Relaxed structures: CsGeBrI2

In CsGeBrI2, one I atom in 14 was replaced by Cl or Se. All runs used one cell of 35 atoms, in which the atoms and the lattice relaxed.

CsGeBrI2 (P1), relaxed in r2SCAN (our DFT code):
35
Lattice="-8.8859 -0.001 5.7191 3.8758 -4.2098 11.5453 8.4334 8.4208 5.8046" pbc="T T T"
I 2.006 2.132 2.894
Cs -0.23 0 5.755
Cs 4.1 4.21 5.776
Br -4.489 0 5.867
Br -0.158 4.21 5.888
Ge -4.385 0 8.356
Ge 4.275 0.001 8.399
Ge -0.055 4.211 8.378
I -2.551 -2.079 8.635
I -2.551 2.077 8.635
I 1.778 -2.133 8.656
I 1.779 2.132 8.656
I 6.108 2.078 8.678
I 1.779 6.287 8.656
I 6.109 6.342 8.677
Cs -0.457 0 11.517
Cs 3.873 4.21 11.538
Br -4.715 0 11.629
Br 3.944 0.001 11.672
Br -0.385 4.21 11.65
Br 8.274 4.211 11.693
Ge -0.281 4.21 14.14
Ge 4.048 0.001 14.161
Ge 8.378 4.211 14.182
I -2.778 -2.079 14.397
I 1.551 -2.133 14.418
I 1.552 2.132 14.418
I 5.881 2.078 14.439
I 1.552 6.287 14.418
Cs -0.684 0 17.279
Cs 3.646 4.21 17.3
Cs 12.306 4.211 17.343
Br 8.047 4.211 17.455
Ge 8.151 4.211 19.944
I 1.326 2.131 20.18

CsGeBrI2 (P1), relaxed in r2SCAN+D3(BJ) (our DFT code):
35
Lattice="-8.7238 -0.0007 5.6143 3.8422 -4.1737 11.3913 8.3086 8.3471 5.744" pbc="T T T"
I 1.998 2.102 2.865
Cs -8.714 -0.001 5.612
Br -4.417 0 5.744
Cs -0.198 0 5.677
Cs 4.06 4.173 5.709
Br -0.158 4.174 5.776
Ge -4.321 0 8.235
Ge 4.195 0.001 8.3
Ge -0.063 4.174 8.267
I -2.468 -2.072 8.512
I 1.789 -2.103 8.545
I -2.469 2.07 8.513
I 1.79 2.101 8.545
I 1.79 6.244 8.545
I 6.047 2.071 8.578
I 6.048 6.275 8.577
Br -4.624 0 11.423
Cs -0.406 -0.001 11.356
Cs 3.852 4.173 11.388
Br 3.892 0 11.488
Br -0.366 4.174 11.456
Br 8.15 4.174 11.521
Ge -0.271 4.174 13.946
Ge 3.987 0 13.979
Ge 8.245 4.174 14.011
I -2.676 -2.073 14.192
I 1.581 -2.103 14.225
I 1.582 2.101 14.224
I 1.582 6.244 14.224
I 5.84 2.071 14.257
Cs -0.614 -0.001 17.035
Cs 3.645 4.173 17.068
Br 7.942 4.174 17.2
Ge 8.038 4.174 19.691
I 1.374 2.101 19.903

CsGeBrI2 (P1), relaxed in HISS (our DFT code):
35
Lattice="-8.9521 0.0019 5.7193 3.8924 -4.2049 11.5245 8.4829 8.4076 5.7884" pbc="T T T"
I 1.999 2.147 2.879
Cs -0.233 0 5.733
Cs 4.125 4.204 5.75
Br -4.506 0.001 5.886
Br -0.148 4.205 5.903
Ge -4.413 0.001 8.357
Ge 4.305 -0.001 8.392
Ge -0.055 4.204 8.375
I -2.593 -2.056 8.616
I 1.766 -2.147 8.633
I -2.594 2.058 8.616
I 1.766 2.148 8.633
I 6.125 2.056 8.65
I 1.765 6.262 8.633
I 6.124 6.351 8.65
Cs -0.467 0 11.486
Cs 3.892 4.204 11.504
Br -4.74 0.001 11.64
Br 3.978 0 11.674
Br -0.382 4.205 11.657
Br 8.336 4.203 11.691
Ge 4.072 -0.001 14.146
Ge -0.288 4.204 14.128
Ge 8.43 4.203 14.163
I -2.826 -2.056 14.369
I 1.533 -2.147 14.386
I 1.532 2.148 14.387
I 5.891 2.057 14.404
I 1.531 6.262 14.387
Cs -0.701 0.001 17.24
Cs 3.658 4.204 17.257
Br 8.103 4.204 17.445
Ge 8.196 4.203 19.917
I 1.298 2.148 20.14
Cs 3.424 4.205 23.011

CsGeBrI2 (P1), relaxed in LDA (CP2K):
35
Lattice="-8.3895 0.0018 5.3804 3.7803 -4.089 11.0477 8.0554 8.1742 5.6097" pbc="T T T"
I 1.989 2.031 2.809
Cs -8.361 0.001 5.39
Br -4.259 0.003 5.454
Cs -0.137 -0.001 5.505
Br -0.149 4.09 5.512
Cs 3.974 4.086 5.562
Ge -4.198 0.001 7.96
Ge -0.087 4.088 8.017
Ge 4.026 -0.001 8.074
I -2.288 -2.056 8.246
I -2.29 2.056 8.249
I 1.823 -2.033 8.306
I 1.823 2.031 8.304
I 1.821 6.143 8.306
I 5.933 2.054 8.364
I 5.933 6.118 8.361
Br -4.425 0.003 10.949
Cs -0.303 -0.001 11
Br -0.315 4.09 11.007
Br 3.798 0.001 11.064
Cs 3.807 4.086 11.057
Br 7.909 4.088 11.121
Ge -0.253 4.088 13.512
Ge 3.86 -0.001 13.57
Ge 7.97 4.086 13.627
I -2.454 -2.056 13.742
I 1.657 -2.033 13.802
I 1.656 2.031 13.799
I 1.655 6.143 13.801
I 5.767 2.054 13.859
Cs -0.47 -0.001 16.495
Cs 3.641 4.086 16.552
Br 7.743 4.088 16.616
Ge 7.804 4.086 19.122
I 1.49 2.031 19.294

Cl substituting for I in CsGeBrI2 (P1), 1 in 14, relaxed in r2SCAN (our DFT code):
35
Lattice="-8.8613 0.0306 5.7228 3.8679 -4.1951 11.5306 8.3755 8.3623 5.7995" pbc="T T T"
I 2.049 2.167 2.905
Cs -0.29 0.045 5.752
Cs 4.155 4.143 5.779
Br -4.296 0.217 5.873
Br -0.349 4.067 5.91
Ge 4.266 -0.001 8.41
Ge -4.209 0.203 8.377
Ge -0.165 4.137 8.401
I 1.814 -2.157 8.647
I -2.467 -1.987 8.624
Cl -2.589 1.897 8.594
I 1.667 6.187 8.619
I 1.697 2.068 8.66
I 6.048 6.29 8.699
I 6.076 2.068 8.759
Cs -0.563 0.124 11.474
Cs 3.853 4.159 11.549
Br -4.634 0.095 11.631
Br -0.509 4.158 11.648
Br 3.969 0.036 11.668
Br 8.231 4.175 11.679
Ge -0.304 4.226 14.146
Ge 4.031 0.009 14.157
Ge 8.315 4.176 14.17
I 1.543 -2.132 14.271
I 1.545 6.284 14.316
I -2.761 -2.052 14.389
I 1.522 2.13 14.396
I 5.809 2.103 14.505
Cs -0.577 -0.069 17.283
Cs 3.587 4.24 17.27
Cs 12.223 4.166 17.312
Br 7.945 4.097 17.425
Ge 8.082 4.172 19.906
I 1.247 2.066 20.181

Cl substituting for I in CsGeBrI2 (P1), 1 in 14, relaxed in PBEsol (our DFT code):
35
Lattice="-8.4224 0.0039 5.4509 3.8257 -4.1606 11.2333 8.0863 8.1946 5.6803" pbc="T T T"
I 2.045 2.075 2.833
Cs -0.176 0.017 5.568
Br -4.083 0.17 5.578
Br -0.275 3.955 5.633
Cs 4.092 4.001 5.619
Ge -4.05 0.216 8.113
Ge 4.049 0.003 8.238
Ge -0.184 4.059 8.156
Cl -2.369 1.928 8.315
I -2.224 -2.035 8.354
I 1.788 1.955 8.408
I 1.759 6.047 8.37
I 1.886 -2.124 8.454
I 5.98 2.016 8.546
I 5.949 6.106 8.472
Cs -0.38 0.065 11.134
Cs -0.311 8.163 11.123
Br -4.35 0.026 11.153
Br -0.356 4.025 11.199
Cs 3.831 4.033 11.227
Br 3.891 -0.005 11.277
Br 7.995 4.096 11.326
Ge -0.235 4.145 13.737
Ge 3.881 -0.007 13.796
Ge 7.993 4.103 13.849
I -2.439 -2.123 13.934
I 1.685 -2.136 13.875
I 1.711 6.157 13.892
I 1.676 1.995 13.994
I 5.786 2.018 14.108
Cs -0.381 -0.141 16.752
Cs 3.643 4.099 16.777
Br 7.769 3.968 16.893
Ge 7.831 4.054 19.405
I 1.474 1.917 19.559

Cl substituting for I in CsGeBrI2 (P1), 1 in 14, relaxed in r2SCAN+D3(BJ) (our DFT code):
35
Lattice="-8.6924 0.0248 5.6173 3.8341 -4.1676 11.3838 8.2475 8.2786 5.7335" pbc="T T T"
I 2.035 2.127 2.867
Cs -0.233 0.03 5.664
Cs 4.111 4.077 5.698
Br -4.223 0.203 5.755
Br -0.329 4.024 5.791
Ge 4.181 -0.008 8.314
Ge -4.137 0.207 8.26
Ge -0.166 4.095 8.285
I -2.383 -1.989 8.503
Cl -2.513 1.909 8.475
I 1.713 2.027 8.546
I 1.682 6.132 8.512
I 1.82 -2.131 8.555
I 5.986 6.21 8.587
I 6.014 2.047 8.651
Cs -0.501 0.1 11.318
Cs -0.441 8.294 11.335
Br -4.552 0.068 11.427
Cs 3.824 4.122 11.396
Br 3.913 0.022 11.487
Br -0.474 4.102 11.452
Br 8.111 4.132 11.509
Ge 3.967 -0.001 13.976
Ge 8.179 4.13 14.002
Ge -0.283 4.179 13.953
I 1.572 -2.115 14.086
I 1.582 6.226 14.126
I -2.659 -2.065 14.189
I 1.554 2.08 14.208
I 5.768 2.075 14.316
Cs -0.529 -0.077 17.044
Cs 3.583 4.18 17.041
Br 7.836 4.05 17.175
Ge 7.968 4.117 19.657
I 1.299 2.013 19.903

Cl substituting for I in CsGeBrI2 (P1), 1 in 14, relaxed in HISS (our DFT code):
35
Lattice="-8.9209 0.0496 5.7299 3.889 -4.1878 11.5233 8.4094 8.348 5.7999" pbc="T T T"
I 2.043 2.197 2.899
Cs -0.32 0.061 5.743
Cs 4.161 4.174 5.783
Br -4.274 0.264 5.899
Br -0.367 4.048 5.942
Ge 4.299 0.002 8.413
Ge -4.224 0.21 8.386
Ge -0.185 4.12 8.414
I 1.816 -2.176 8.624
I -2.499 -1.959 8.609
Cl -2.596 1.863 8.614
I 1.681 2.088 8.65
I 1.627 6.167 8.605
I 6.046 6.299 8.703
I 6.091 2.056 8.756
Cs -0.582 0.15 11.464
Cs 3.872 4.134 11.539
Br -4.63 0.125 11.662
Br 4.012 0.053 11.695
Br -0.522 4.162 11.679
Br 8.288 4.16 11.698
I 1.521 -2.144 14.239
Ge 4.051 0.012 14.166
Ge -0.314 4.237 14.155
Ge 8.359 4.163 14.169
I 1.526 6.277 14.282
I -2.801 -2.01 14.383
I 1.5 2.164 14.383
I 5.799 2.1 14.514
Cs -0.566 -0.056 17.24
Cs 3.597 4.262 17.25
Cs 12.271 4.171 17.29
Br 7.985 4.064 17.447
Ge 8.107 4.158 19.91
I 1.211 2.094 20.172

Cl substituting for I in CsGeBrI2 (P1), 1 in 14, relaxed in LDA (CP2K):
35
Lattice="-8.3494 0.0254 5.3797 3.7734 -4.1091 11.0423 7.9761 8.0738 5.5766" pbc="T T T"
I 2.017 2.042 2.792
Cs -0.163 0.014 5.458
Br -4 0.24 5.469
Br -0.357 3.853 5.509
Cs 4.033 3.944 5.533
Ge -3.979 0.245 7.993
Ge -0.219 3.971 8.023
Ge 4.012 -0.011 8.097
I -2.212 -1.991 8.232
I 1.732 1.917 8.281
Cl -2.332 1.951 8.261
I 1.7 5.977 8.265
I 5.855 6.011 8.347
I 1.852 -2.083 8.362
I 5.904 1.999 8.422
Br -4.348 0.029 10.949
Cs -0.356 8.065 10.946
Cs -0.406 0.083 10.963
Br -0.442 3.943 10.982
Cs 3.773 3.965 11.042
Br 3.825 0.016 11.059
Br 7.888 4.049 11.096
Ge -0.24 4.098 13.504
I 1.639 -2.092 13.6
Ge 3.833 -0.021 13.568
Ge 7.897 4.028 13.609
I 1.678 6.108 13.635
I -2.445 -2.088 13.74
I 1.621 1.97 13.783
I 5.68 2.008 13.914
Cs -0.411 -0.117 16.471
Cs 3.564 4.072 16.51
Br 7.597 3.871 16.578
Ge 7.709 3.968 19.074
I 1.397 1.881 19.254

Se substituting for I in CsGeBrI2 (P1), 1 in 14, relaxed in r2SCAN (our DFT code):
35
Lattice="-8.5555 0.0281 5.6784 3.8658 -4.1033 11.6552 8.249 8.4588 6.0085" pbc="T T T"
I 2.078 2.133 2.908
Cs 0.031 -0.075 5.711
Br -3.702 0.609 5.905
Cs 4.053 4.306 5.919
Br -0.64 3.703 5.989
Ge -3.801 0.463 8.359
Ge 4.067 0.023 8.489
Ge -0.602 3.731 8.454
I -2.255 -1.927 8.64
Ge 3.966 8.266 8.573
I 1.744 2.162 8.725
I 5.954 2.169 8.722
I 1.888 -2.1 8.811
I 1.924 6.42 8.827
I 6.038 6.402 8.914
Se -2.379 2.245 9.215
Cs -0.325 0.15 11.621
Br -4.543 -0.045 11.69
Cs 3.908 4.18 11.695
Cs -0.321 8.418 11.654
Br 4.029 0.23 11.806
Br -0.139 4.348 11.789
Br 8.095 4.295 11.94
I 1.826 -1.903 14.245
Ge 3.921 -0.035 14.264
Ge -0.106 4.358 14.264
Ge 8.113 4.255 14.421
I -2.481 -1.886 14.542
I 1.768 6.393 14.501
I 1.709 2.244 14.647
I 5.909 2.332 14.727
Cs -0.537 0.264 17.416
Cs 3.781 4.476 17.539
Br 7.846 4.215 17.746
I 1.532 2.274 20.366

Se substituting for I in CsGeBrI2 (P1), 1 in 14, relaxed in PBEsol (our DFT code):
35
Lattice="-8.3029 -0.0149 5.4293 3.8457 -4.0874 11.3165 8.0833 8.2116 5.7992" pbc="T T T"
I 2.059 2.051 2.853
Cs -0.048 0 5.599
Br -3.834 0.323 5.585
Br -0.358 3.794 5.658
Cs 4.078 4.112 5.707
Ge -3.838 0.378 8.083
Ge -0.496 3.736 8.156
Ge 3.963 0.042 8.266
I -2.179 -2.033 8.366
I 1.91 -2.084 8.539
I 1.897 2.056 8.46
I 1.93 6.136 8.478
I 6.025 6.162 8.616
Se -2.185 2.064 8.755
Br -4.331 -0.083 11.2
Cs -0.236 0.053 11.207
Cs -0.166 8.126 11.216
Cs 3.909 4.044 11.321
Br -0.105 4.169 11.296
Br 3.968 0.098 11.372
Br 7.975 4.09 11.486
Ge -0.119 4.209 13.797
I 1.819 -2.033 13.871
Ge 3.83 -0.037 13.867
I -2.298 -2.045 14.037
I -2.318 2.033 13.953
Ge 7.932 4.114 13.993
I 1.844 6.174 14.036
I 1.794 2.041 14.131
I 5.861 2.088 14.252
Cs -0.318 0.016 16.84
Cs 3.781 4.18 16.947
Br 7.796 4.008 17.074
Ge 7.731 4.023 19.58
I 1.68 2.043 19.682

Se substituting for I in CsGeBrI2 (P1), 1 in 14, relaxed in r2SCAN+D3(BJ) (our DFT code):
35
Lattice="-8.436 0.0089 5.5731 3.8443 -4.0825 11.5018 8.1657 8.3453 5.917" pbc="T T T"
I 2.068 2.096 2.883
Cs 0.014 -0.061 5.652
Br -3.725 0.514 5.77
Cs 4.019 4.226 5.832
Br -0.537 3.718 5.854
Ge -3.798 0.431 8.231
Ge -0.559 3.712 8.323
Ge 4.018 0.027 8.379
I -2.221 -1.965 8.52
I 1.798 2.11 8.607
I 5.949 2.126 8.619
I 1.886 -2.085 8.709
I 1.92 6.295 8.682
I 6.026 6.295 8.776
Se -2.312 2.181 9.036
Cs -0.286 0.106 11.44
Br -4.463 -0.072 11.479
Cs 3.909 4.135 11.528
Cs -0.242 8.293 11.466
Br 3.986 0.199 11.618
Br -0.118 4.275 11.571
Br 8.031 4.212 11.744
Ge -0.105 4.291 14.043
I 1.811 -1.946 14.065
Ge 3.87 -0.03 14.079
Ge 8.027 4.191 14.226
I -2.403 -1.942 14.328
I 1.799 6.295 14.288
I 1.738 2.155 14.428
I 5.864 2.238 14.526
Cs -0.463 0.185 17.165
Cs 3.763 4.341 17.279
Br 7.791 4.141 17.456
Ge 7.773 4.1 19.935
I 1.586 2.182 20.072

Se substituting for I in CsGeBrI2 (P1), 1 in 14, relaxed in LDA (CP2K):
35
Lattice="-8.2235 0.0118 5.327 3.8238 -4.0432 11.108 7.9937 8.1366 5.7116" pbc="T T T"
I 2.041 2.039 2.805
Cs 0.034 -0.071 5.458
Br -3.614 0.534 5.473
Br -0.535 3.6 5.542
Cs 3.983 4.156 5.645
Ge -3.75 0.438 7.943
Ge -0.543 3.663 8.025
Ge 3.928 0.034 8.102
I -2.146 -1.986 8.194
I 1.871 2.044 8.285
I 1.882 6.085 8.359
I 1.908 -2.066 8.452
I 5.955 6.112 8.502
Se -2.188 2.077 8.803
Br -4.337 -0.154 10.952
Cs -0.193 0.032 11.022
Cs -0.185 8.034 11.02
Br 3.982 0.205 11.138
Cs 3.88 3.985 11.117
Br -0.055 4.186 11.053
Br 7.883 4.053 11.257
I 1.831 -2.018 13.505
Ge -0.089 4.198 13.537
Ge 3.808 -0.033 13.615
I -2.298 2.064 13.623
I -2.259 -1.99 13.831
Ge 7.86 4.078 13.758
I 1.861 6.149 13.76
I 1.771 2.035 13.917
I 5.78 2.095 14.067
Cs -0.394 0.14 16.517
Cs 3.743 4.202 16.66
Br 7.687 3.978 16.763
I 1.67 2.054 19.317
Ge 7.648 3.989 19.261
